Relaxed structures from a DFT study of the aqueous oxidation of the Si-Si bond of SiH2(OH)-Si(SiH3)(GeH3)2 (a cluster model of SiGe) by peracetic acid; 3 further explicit waters

They can include metastable forms and fragments. Learned potentials proposed many of the starting structures.

The reactants' complex (2 C, 2 Ge, 22 H, 7 O and 3 Si atoms, singlet), relaxed in B3LYP-D4 in a continuum of water:
36
pbc="F F F"
O 1.103 -2.12 1.036
Si 1.599 -2.365 -0.533
Si 0.859 -0.666 -1.972
Si 1.883 -0.963 -4.061
Ge 1.524 1.464 -1.104
Ge -1.509 -0.788 -2.294
O -1.815 0.481 2.875
O -1.47 1.445 1.872
C -2.484 1.66 1.007
C -2.066 2.638 -0.05
O -3.559 1.106 1.093
O 0.322 0.487 4.31
O -1.501 -1.969 1.55
O 2.254 -0.123 2.527
H 0.12 -2.064 1.221
H 3.082 -2.383 -0.479
H 1.129 -3.69 -1.025
H 3.364 -0.893 -3.936
H 1.447 0.094 -5.012
H 1.528 -2.285 -4.643
H 1.051 1.657 0.349
H 0.949 2.611 -1.96
H 3.064 1.572 -1.125
H -2.279 -0.671 -0.964
H -1.988 0.349 -3.221
H -1.884 -2.135 -2.948
H -0.97 0.521 3.454
H -1.745 2.064 -0.935
H -1.231 3.267 0.28
H -2.933 3.252 -0.328
H 1.072 0.294 3.682
H 0.523 1.352 4.7
H -1.972 -1.861 0.708
H -1.657 -1.124 2.029
H 1.853 -0.842 1.98
H 2.335 0.628 1.918

The products' complex (2 C, 2 Ge, 22 H, 7 O and 3 Si atoms, singlet), relaxed in B3LYP-D4 in a continuum of water:
36
pbc="F F F"
O 1.829 0.188 1.699
Si 1.88 -1.45 1.557
Si 0.303 -1.964 -1.137
Si -0.768 -4.011 -1.555
Ge 2.184 -1.717 -2.607
Ge -1.231 -0.161 -1.519
O 0.8 -1.989 0.451
O -0.429 1.495 2.114
C -1.551 0.982 2.125
C -1.808 -0.424 2.577
O -2.612 1.63 1.7
O -1.99 3.905 0.622
O 2.28 1.871 -0.472
O 0.471 3.932 -0.515
H 0.974 0.626 1.967
H 1.535 -2.104 2.837
H 3.256 -1.767 1.121
H -1.917 -4.198 -0.629
H -1.277 -4.033 -2.952
H 0.17 -5.152 -1.373
H 3.249 -2.804 -2.346
H 2.867 -0.341 -2.447
H 1.712 -1.845 -4.071
H -0.657 1.187 -1.047
H -2.574 -0.398 -0.799
H -1.515 -0.064 -3.034
H 2.209 1.31 -1.26
H -1.053 -0.734 3.311
H -2.821 -0.533 2.987
H -1.725 -1.078 1.693
H -2.353 2.533 1.295
H -2.597 4.117 -0.105
H 1.095 3.164 -0.476
H 2.16 1.252 0.283
H -1.085 3.883 0.211
H 0.989 4.692 -0.208

An intermediate (2 C, 2 Ge, 22 H, 7 O and 3 Si atoms, singlet), relaxed in B3LYP-D4 in a continuum of water:
36
pbc="F F F"
O 1.18 1.294 -1.657
Si -0.185 0.247 -1.823
Si -2.178 0.395 -0.526
Si -3.988 0.315 -2.013
Ge -2.217 2.585 0.444
Ge -2.6 -1.173 1.23
O 0.412 -0.678 -0.32
O 1.822 -1.102 -0.435
C 2.134 -2.176 0.294
C 1.051 -2.932 0.987
O 3.33 -2.452 0.34
O 4.68 0.032 0.19
O 2.699 1.687 0.336
O 0.968 0.727 1.975
H 1.165 2.036 -2.28
H -0.805 1.163 -2.895
H 0.033 -0.944 -2.696
H -5.283 0.448 -1.29
H -4.022 -0.973 -2.759
H -3.918 1.413 -3.016
H -1.642 3.639 -0.53
H -3.648 3.034 0.821
H -1.37 2.644 1.737
H -4.029 -1.018 1.803
H -2.467 -2.628 0.726
H -1.614 -0.996 2.405
H 3.49 1.038 0.297
H 0.598 -2.292 1.759
H 1.476 -3.83 1.447
H 0.253 -3.192 0.279
H 4.316 -0.882 0.217
H 5.287 0.092 0.945
H 2.124 1.535 -0.512
H 2.083 1.375 1.093
H 0.585 0.185 1.242
H 0.281 1.38 2.187

A reactant or product on its own (2 Ge, 12 H, 2 O and 3 Si atoms, singlet), relaxed in B3LYP-D4 in a continuum of water:
19
pbc="F F F"
O -0.013 -2.708 1.912
Si -0.617 -1.23 2.329
O -0.907 -0.303 1.01
Si -0.204 0.373 -0.345
Si -1.928 1.19 -1.71
Ge 1.268 2.142 0.328
Ge 1.07 -1.316 -1.477
H 0.883 -2.766 1.543
H -1.904 -1.504 2.991
H 0.338 -0.517 3.208
H -2.846 0.092 -2.117
H -1.337 1.796 -2.933
H -2.722 2.228 -1
H 0.513 3.226 1.126
H 1.903 2.805 -0.912
H 2.404 1.596 1.219
H 1.858 -0.709 -2.655
H 0.162 -2.439 -2.025
H 2.076 -1.955 -0.494
